Relaxed structures: WSSe on PdSe2

In the stack, the two sheets are strained by up to about 3% to share a cell.

The stack (Pd8S15Se31W15), relaxed in r2SCAN+rVV10:
69
Lattice="11.4847 0 0 0.2282 11.6827 0 0 0 22.124" pbc="T T F"
Se 0.683 2.222 7.028
Se 6.434 2.221 7.021
Se 8.083 5.148 7.013
Se 2.335 5.15 7.004
Se 0.802 8.064 7.021
Se 6.551 8.063 7.016
Se 2.456 10.997 7.02
Se 8.2 10.989 7.013
Pd 0.005 0 7.775
Pd 5.75 0.005 7.772
Pd 2.92 2.925 7.767
Pd 8.667 2.922 7.778
Pd 0.117 5.845 7.775
Pd 5.86 5.847 7.769
Pd 3.042 8.77 7.768
Pd 8.784 8.762 7.778
Se 3.515 0.691 8.501
Se 9.261 0.681 8.498
Se 5.162 3.619 8.472
Se 10.913 3.62 8.498
Se 3.621 6.537 8.479
Se 9.361 6.522 8.509
Se 5.298 9.459 8.484
Se 11.037 9.45 8.503
Se 5.167 0.43 11.879
Se 8.234 1.211 11.892
Se 11.319 1.978 11.882
Se 2.913 2.765 11.877
Se 5.998 3.543 11.9
Se 9.067 4.32 11.878
Se 0.664 5.104 11.877
Se 3.743 5.87 11.902
Se 6.814 6.657 11.873
Se 9.901 7.444 11.886
Se 1.49 8.216 11.878
Se 4.556 8.991 11.895
Se 7.644 9.775 11.872
Se 10.718 10.559 11.889
Se 2.308 11.326 11.882
W 0.31 0.176 13.598
W 3.386 0.953 13.588
W 6.464 1.733 13.603
W 9.544 2.513 13.593
W 1.136 3.291 13.589
W 4.215 4.064 13.602
W 7.295 4.853 13.596
W 10.372 5.628 13.588
W 1.962 6.407 13.596
W 5.043 7.183 13.599
W 8.118 7.965 13.586
W 11.2 8.745 13.594
W 2.784 9.521 13.6
W 5.868 10.3 13.589
W 8.942 11.081 13.594
S 5.16 0.422 15.131
S 8.244 1.206 15.136
S 11.32 1.986 15.133
S 2.908 2.76 15.131
S 5.994 3.545 15.139
S 9.071 4.323 15.129
S 0.66 5.098 15.13
S 3.738 5.876 15.137
S 6.821 6.661 15.132
S 9.894 7.436 15.127
S 1.486 8.213 15.137
S 4.566 8.995 15.133
S 7.643 9.769 15.128
S 10.719 10.551 15.134
S 2.315 11.333 15.134
